Relaxed structures: Bi3Hf on amorphous Al2O3

The learned potential PET-MAD made the oxide and the electrode by melting and quenching. DFT then relaxed the atoms toward forces of 0.1 eV/Å.

A periodic stack of oxide and electrode (Al58Bi29Hf9O87), relaxed in r2SCAN:
183
Lattice="10.5 0 0 0 10.5 0 0 0 28.0575" pbc="T T T"
Al 8.907 8.732 0.021
O 6.444 3.527 0.295
O 3.745 4.319 0.31
O 9.203 4.532 0.295
Al 2.991 6.02 0.31
O 4.308 1.381 0.524
O 6.458 6.008 0.501
Al 6.058 1.849 0.662
Al 3.128 2.693 0.732
O 2.026 9.938 0.805
Al 3.83 10.126 0.834
O 1.323 6.081 1.061
Al 1.348 8.084 1.091
Al 7.599 4.795 1.178
Al 5.901 7.656 1.21
O 10.035 8.215 1.377
Al 10.33 5.283 1.469
O 4.199 6.843 1.478
O 0.038 1.187 1.643
O 5.206 9.475 1.792
O 8.895 6.057 2.221
O 6.393 1.432 2.332
O 2.64 2.572 2.425
O 8.322 9.753 2.519
Al 0.848 2.422 2.613
O 0.472 4.135 2.6
O 6.867 7.606 2.681
Al 8.71 7.938 2.741
O 2.152 8.03 2.719
O 7.49 4.099 2.797
Al 6.568 10.168 2.809
Al 3.479 6.811 3.115
Al 9.571 0.475 3.194
O 2.905 5.19 3.515
Al 6.861 2.681 3.669
Al 3.292 3.469 3.882
Al 8.26 5.401 3.904
O 8.243 1.468 4.025
O 0.336 1.562 4.025
O 4.966 2.931 4.206
Al 1.344 8.522 4.206
O 10.373 9.515 4.229
Al 1.071 5.048 4.261
O 8.693 7.258 4.393
O 4.521 7.432 4.419
O 6.273 9.502 4.393
Al 6.414 7.6 4.493
O 9.798 4.876 4.688
O 6.651 5.793 4.792
O 1.284 6.837 4.855
O 1.792 3.503 4.954
O 2.539 9.36 5.221
O 7.348 3.371 5.375
Al 0.763 2.14 5.615
Al 8.141 1.771 5.835
Al 3.813 8.259 5.796
O 3.359 1.518 5.897
Al 4.955 2.187 5.885
Al 10.069 9.823 6.049
O 6.344 1.132 6.12
Al 6.641 9.852 6.116
Al 8.642 7.24 6.199
O 7.131 8.105 6.234
O 8.492 0.008 6.298
Al 6.626 4.753 6.312
O 0.826 0.526 6.434
O 9.73 2.708 6.357
Al 9.687 4.497 6.453
Al 2.576 0.142 6.586
Al 1.184 6.934 6.73
O 10.191 8.121 6.658
O 8.306 5.57 6.784
O 4.903 9.247 6.792
O 5.225 3.588 6.954
O 0.579 5.355 7.003
O 2.855 7.502 7.051
Hf 4.106 8.736 8.664
Bi 5.75 6.269 8.798
Hf 5.013 3.36 9.005
Bi 1.967 3.752 9.191
Bi 7.925 3.346 9.426
Bi 2.546 0.59 9.471
Bi 1.731 7.364 9.907
Bi 6.109 0.707 10.02
Bi 9.741 1.084 10.632
Bi 9.3 5.792 10.998
Hf 3.58 5.329 11.096
Hf 6.482 5.311 11.537
Bi 5.267 8.096 11.504
Bi 10.206 8.668 11.84
Bi 0.998 4.108 12.323
Bi 4.839 2.561 12.374
Bi 2.171 0.369 12.879
Hf 2.496 7.873 12.956
Hf 10.196 1.639 13.63
Bi 7.629 3.281 13.818
Bi 4.194 5.507 14.031
Bi 8.222 9.909 14.341
Bi 7.442 6.461 14.425
Bi 4.899 8.857 14.605
Bi 0.585 7.071 15.132
Hf 5.992 1.104 15.289
Hf 2.362 9.926 15.641
Bi 0.456 3.84 15.652
Bi 3.267 2.183 16.228
Hf 5.619 4.122 16.213
Bi 10.328 0.71 16.606
Bi 7.501 9.584 17.49
Bi 7.39 6.182 17.57
Bi 0.884 8.485 17.794
Bi 4.318 9.396 17.812
Bi 7.314 2.301 17.903
Bi 4.304 6.137 17.974
Bi 4.494 3.003 18.881
O 3.738 8.695 20.947
O 1.389 0.094 21.11
O 10.497 2.683 21.224
O 6.686 7.316 21.151
O 1.726 5.284 21.325
Al 10.494 0.986 21.582
Al 5.081 7.832 21.567
O 9.284 10.249 21.582
O 6.174 3.206 21.666
Al 2.405 9.412 21.749
O 4.589 5.981 21.786
O 9.565 7.244 21.906
Al 0.609 6.448 22.015
Al 0.935 3.788 22.066
Al 5.845 4.788 22.229
Al 3.205 5.099 22.446
Al 7.819 7.007 22.364
O 1.692 7.769 22.466
Al 9.539 8.958 22.629
O 2.525 3.434 22.77
O 7.205 0.665 22.998
Al 6.181 2.092 22.995
O 5.37 8.97 23.011
O 0.188 5.087 23.22
O 7.202 5.526 23.198
O 2.613 10.142 23.43
O 10.294 1.33 23.539
O 8.037 8.384 23.478
O 4.776 4.16 23.605
O 4.683 1.363 23.752
Al 6.88 9.647 23.869
Al 8.574 1.359 23.968
Al 3.466 2.621 24.046
O 0.106 9.281 24.007
O 3.087 5.947 24.064
Al 2.259 7.501 24.11
Al 4.28 9.934 24.079
O 7.493 2.842 24.17
Al 1.113 0.322 24.392
Al 7.364 4.532 24.695
O 2.059 1.769 24.881
Al 0.066 5.486 24.922
O 3.407 8.461 25.022
Al 4.288 5.07 25.131
O 0.844 7.066 25.102
O 8.264 0.118 25.218
O 5.753 9.789 25.278
O 8.899 5.002 25.469
O 3.423 3.614 25.656
Al 0.06 8.662 25.664
O 5.994 4.822 25.836
O 0.71 4.292 26.127
Al 1.868 2.941 26.151
O 0.917 10.193 26.202
O 9.32 2.296 26.562
Al 3.621 7.965 26.641
O 9.447 7.908 26.695
Al 8.466 0.852 26.778
Al 9.549 3.943 26.754
O 4.143 6.206 26.76
Al 6.131 9.722 26.975
O 6.808 0.795 27.508
O 4.489 9.238 27.469
Al 5.456 4.886 27.585
O 2.303 7.634 27.692
O 1.749 2.159 27.757
O 9.448 10.391 27.854
O 7.073 8.606 28.038
Al 0.71 0.495 28.053

A periodic stack of oxide and electrode (Al58Bi29Hf9O87), relaxed in r2SCAN:
183
Lattice="10.5 0 0 0 10.5 0 0 0 27.9451" pbc="T T T"
O 4.073 5.488 0.03
O 4.688 2.536 0.093
O 10.255 7.507 0.11
O 6.879 4.216 0.265
O 5.947 10.462 0.266
Al 5.851 8.748 0.356
Al 5.197 4.225 0.549
O 0.464 1.785 0.599
Al 0.752 3.539 0.633
O 7.557 8.259 0.785
Al 2.51 5.494 0.878
Al 5.78 1.426 1.083
O 0.496 9.722 1.176
O 4.459 8.365 1.312
Al 8.027 3.631 1.387
O 2.316 3.805 1.544
O 9.786 4.104 1.475
O 7.486 1.907 1.677
Al 0.353 8.001 1.836
O 1.605 6.615 1.899
Al 0.845 0.738 2.022
O 4.951 4.218 2.358
O 9.309 7.097 2.48
O 4.809 1.583 2.578
Al 3.443 2.939 2.647
Al 7.718 7.885 2.557
O 2.387 1.162 2.703
O 7.858 4.695 2.824
Al 9.539 5.351 2.825
O 6.199 6.949 2.803
Al 8.171 0.819 2.923
Al 4.611 7.821 2.93
O 9.955 0.94 3.087
Al 6.199 5.205 3.245
O 7.644 9.601 3.173
Al 3.816 0.411 3.464
O 0.925 8.277 3.621
Al 1.767 6.629 3.714
O 3.618 6.554 3.653
O 4.388 9.304 3.937
O 0.353 5.393 4.009
O 2.845 3.407 4.277
O 7.974 1.481 4.529
Al 9.962 1.014 4.903
O 7.723 7.585 4.921
O 6.377 5.135 4.957
Al 7.71 9.294 5
O 3.883 1.049 5.092
Al 0.293 8.926 5.197
O 1.123 0.061 5.308
O 9.296 9.916 5.341
O 10.425 2.635 5.411
Al 1.511 3.425 5.54
Al 3.756 6.288 5.51
O 2.013 6.354 5.485
Al 3.991 2.824 5.642
Al 4.767 9.289 5.802
O 6.392 10.191 5.833
Al 0.237 5.969 5.855
Al 7.606 6.138 5.898
Al 6.965 1.459 5.973
O 9.072 5.119 5.952
O 4.796 7.573 5.969
O 5.718 2.712 6.165
O 4.109 4.657 6.168
O 10.361 7.609 6.192
Al 2.492 0.634 6.283
O 2.531 2.417 6.588
Al 5.813 4.498 6.556
Al 9.498 3.548 6.763
O 0.791 4.473 6.858
O 8.277 2.122 7.022
O 3.516 9.853 6.957
O 6.843 5.587 7.391
Bi 0.997 1.059 8.745
Bi 1.982 7.176 8.747
Hf 8.649 1.657 8.996
Hf 1.043 4.273 9.022
Bi 8.939 9.114 9.056
Hf 3.395 9.739 9.093
Bi 5.675 1.142 9.351
Bi 5.851 8.057 9.521
Bi 8.608 4.49 9.656
Bi 3.987 4.609 9.724
Hf 3.108 1.882 10.922
Bi 0.574 6.479 11.428
Hf 3.399 7.33 11.44
Bi 0.061 2.588 11.616
Bi 8.982 10.051 11.884
Bi 1.832 9.864 11.954
Bi 5.299 9.954 12.059
Bi 5.705 3.154 12.37
Bi 6.05 6.23 12.364
Hf 2.818 4.438 12.644
Bi 10.377 4.645 13.859
Bi 3.049 1.868 14.302
Bi 3.339 6.736 14.605
Bi 7.81 2.699 14.812
Bi 9.51 8.16 15.185
Hf 5.252 4.228 15.44
Bi 6.484 7.045 15.405
Hf 1.993 4.3 15.848
Bi 5.545 1.129 16.146
Hf 8.973 5.226 16.359
Bi 1.235 7.011 16.909
Bi 1.34 1.056 16.98
Bi 8.855 9.798 17.698
Bi 7.872 2.816 18.011
Bi 3.856 3.049 18.004
Bi 0.426 3.614 18.281
Bi 6.246 5.441 18.254
Bi 9.042 6.988 18.854
O 3.504 7.723 20.8
O 1.868 5.059 20.994
O 5.27 10.304 20.973
O 8.971 3.067 21.063
Al 2.236 6.696 21.295
O 0.661 7.609 21.505
Al 4.102 9.169 21.527
O 6.05 2.803 21.622
O 2.513 10.151 21.642
O 0.949 2.259 21.672
Al 7.592 3.787 21.656
O 7.587 5.616 21.668
Al 8.987 6.868 21.699
O 10.196 0.001 21.827
Al 6.168 0.947 21.855
Al 0.972 9.302 21.913
Al 9.72 1.818 21.993
O 3.312 2.711 22.068
Al 1.787 3.758 22.05
O 7.888 0.863 22.202
O 8.237 8.328 22.204
Al 2.282 1.26 22.283
Al 4.744 3.554 22.544
O 4.871 5.335 22.642
Al 8.707 9.884 22.639
Al 6.581 5.612 23.111
O 2.455 6.651 23.129
O 9.709 6.343 23.323
O 4.463 8.621 23.272
O 5.429 0.732 23.486
O 7.319 4.009 23.52
Al 0.838 7.155 23.635
O 9.827 2.494 23.749
Al 4.162 6.814 23.657
O 0.906 8.915 23.657
O 1.698 0.973 23.949
O 1.784 3.877 23.904
O 6.126 6.785 24.277
O 4.703 3.324 24.365
O 9.184 10.162 24.352
Al 8.459 3.186 24.635
Al 4.876 9.819 24.645
Al 0.956 2.428 24.748
Al 0.477 10.278 24.734
Al 5.643 1.879 24.8
Al 3.196 4.137 25.013
Al 9.372 6.062 25.07
O 7.389 1.826 25.316
O 3.756 5.846 25.265
O 6.638 9.5 25.278
O 0.536 6.621 25.361
Al 8.045 0.125 25.61
O 9.056 4.474 25.615
Al 6.751 7.753 25.553
O 4.59 0.869 25.762
O 3.878 8.743 25.778
O 0.17 1.314 25.912
O 8.415 7.365 25.985
O 2.535 2.904 26.123
O 0.918 9.43 26.264
Al 4.07 6.894 26.703
Al 2.566 9.214 26.841
Al 3.517 1.632 26.925
Al 0.908 6.689 27.032
O 5.736 7.496 26.974
O 8.958 10.088 27.081
Al 0.312 0.287 27.386
O 2.47 7.446 27.377
Al 8.834 8.345 27.488
O 2.571 0.317 27.57
O 1.198 5.044 27.65

A periodic stack of oxide and electrode (Al58Bi29Hf9O87), relaxed in r2SCAN:
183
Lattice="10.5 0 0 0 10.5 0 0 0 27.6597" pbc="T T T"
Al 3.875 1.654 0.189
O 4.788 3.19 0.215
Al 9.408 5.723 0.411
Al 2.196 5.9 0.382
O 5.821 7.912 0.389
O 5.229 0.335 0.504
Al 4.573 9.203 0.611
Al 6.449 3.581 0.73
O 8.792 4.024 0.703
Al 9.936 9.986 0.709
Al 6.94 0.38 0.92
O 7.33 2.071 0.915
O 0.546 5.469 0.91
O 9.99 1.216 0.996
O 8.329 6.87 0.964
O 1.313 9.935 0.972
O 2.402 7.499 1.142
Al 1.37 1.204 1.454
O 5.969 5.185 1.562
Al 6.753 6.841 1.55
Al 9.043 2.522 1.756
O 2.705 4.925 1.943
O 3.179 1.675 1.986
O 9.591 9.122 2.189
O 4.119 9.293 2.32
O 0.435 2.941 2.425
Al 4.375 5.123 2.442
Al 0.996 4.634 2.462
O 6.924 10.1 2.575
Al 3.044 7.932 2.732
O 4.37 6.753 3.144
O 1.007 0.536 3.247
O 7.042 7.518 3.197
Al 8.169 8.95 3.24
O 8.196 2.491 3.27
Al 0.363 9.408 3.429
Al 3.809 2.341 3.481
Al 5.305 10.062 3.482
O 4.724 3.898 3.645
O 1.693 8.272 3.812
O 5.244 1.306 3.857
O 0.246 5.206 3.871
Al 0.799 2.095 3.984
Al 7.002 1.856 4.348
Al 5.644 7.326 4.334
O 2.34 2.918 4.402
O 9.434 9.067 4.538
O 5.21 8.911 4.738
O 7.634 0.559 5.29
Al 5.313 4.265 5.349
O 10.34 1.769 5.361
O 6.001 5.929 5.361
O 2.522 6.092 5.378
Al 10.333 5.406 5.524
O 6.667 3.155 5.555
Al 1.738 7.628 5.571
Al 2.483 4.369 5.663
O 0.065 7.092 6.028
O 8.7 4.983 6.05
Al 9.041 0.817 6.199
Al 9.383 8.421 6.209
O 3.987 3.923 6.338
O 0.849 4.175 6.427
Al 7.382 6.127 6.527
O 7.843 7.738 6.492
O 1.864 9.084 6.47
Al 7.832 3.59 6.816
Al 0.271 2.585 6.922
O 9.815 9.947 7.05
O 8.978 2.356 7.268
O 1.251 1.427 7.646
Al 1.12 10.194 7.574
O 6.884 4.849 7.714
Bi 3.508 5.692 8.8
Bi 5.838 1.704 9.236
Hf 6.388 4.693 9.685
Bi 2.481 9.874 10.007
Bi 8.637 6.963 10.286
Bi 3.387 3.001 10.388
Bi 8.935 3.393 10.588
Bi 5.246 7.449 10.637
Bi 1.744 6.987 10.825
Bi 8.145 0.114 11.015
Hf 6.244 2.385 12.101
Bi 0.669 0.207 12.286
Bi 5.116 5.039 12.595
Hf 8.51 5.468 12.795
Hf 9.44 2.313 13.338
Bi 0.923 4.562 13.541
Bi 3.648 1.743 13.735
Bi 0.005 7.873 13.696
Bi 3.691 8.126 13.782
Bi 7.351 0.298 14.228
Bi 7.051 7.693 14.289
Bi 7.199 3.672 14.781
Hf 1.911 10.306 15.114
Hf 1.916 6.704 15.641
Hf 2.118 3.06 15.931
Bi 4.403 4.92 16.099
Hf 5.034 0.865 16.25
Bi 10.037 1.551 16.339
Bi 9.961 4.946 16.495
Bi 10.224 8.704 16.704
Bi 3.637 8.733 17.072
Bi 6.803 8.929 17.31
Bi 7.012 2.224 18.131
Bi 2.194 0.956 18.202
Bi 2.1 5.349 18.178
Bi 6.345 5.362 18.401
Hf 4.143 3.196 18.712
O 9.317 5.798 19.347
Bi 5.156 0.427 19.683
O 0.652 8.368 20.247
Al 9.959 7.13 20.306
Al 9.958 4.569 20.392
O 0.345 3.023 20.572
O 3.59 3.679 20.611
O 8.598 7.982 21.143
O 8.793 0.713 21.183
Al 2.06 2.83 21.243
Al 4.888 5.005 21.203
O 0.422 5.794 21.227
O 6.489 6.035 21.24
O 8.626 3.852 21.414
Al 9.505 2.218 21.519
O 2.049 1.158 21.612
Al 1.353 8.846 21.726
O 3.645 6.152 21.843
Al 8.905 9.635 21.84
O 3.044 9.264 21.977
Al 7.391 4.837 22.198
Al 1.91 5.721 22.166
Al 7.149 7.473 22.188
Al 3.478 0.561 22.396
O 5.869 3.964 22.452
O 1.866 3.986 22.612
O 0.037 9.623 22.642
Al 3.716 7.783 22.803
O 5.509 7.972 22.792
O 1.674 7.354 22.893
O 7.585 9.247 22.989
O 3.855 2.257 23.114
O 9.829 2.276 23.268
O 7.936 6.147 23.341
Al 5.474 2.716 23.704
Al 6.007 9.417 23.728
O 4.561 10.405 23.674
O 6.948 1.869 24.114
Al 2.982 3.684 24.053
O 10.461 5.299 24.249
Al 0.101 3.517 24.335
Al 8.615 1.588 24.449
O 2.647 5.528 24.423
Al 0.172 9.601 24.389
Al 1.15 6.656 24.594
O 10.254 7.839 24.646
O 3.505 8.075 24.593
Al 8.993 6.503 24.778
O 4.579 3.705 24.932
O 1.639 2.86 24.957
O 9.182 10.451 25
O 1.608 10.355 25.066
Al 3.923 9.785 25.351
O 9.287 2.878 25.534
O 5.738 9.212 25.502
Al 3.504 6.589 25.635
O 7.885 7.73 25.697
Al 2.078 1.383 25.849
O 5.298 6.292 25.782
O 3.795 1.001 26.05
Al 8.768 9.155 26.219
O 9.117 5.538 26.326
Al 6.218 7.685 26.255
Al 4.973 4.502 26.442
O 1.748 7.025 26.364
Al 8.44 3.943 26.58
O 6.735 4.145 26.706
O 3.483 5.344 27.02
O 10.354 8.903 26.995
O 3.395 9.063 26.985
O 2.006 1.836 27.54
Al 1.677 8.613 27.454
O 8.135 9.994 27.639
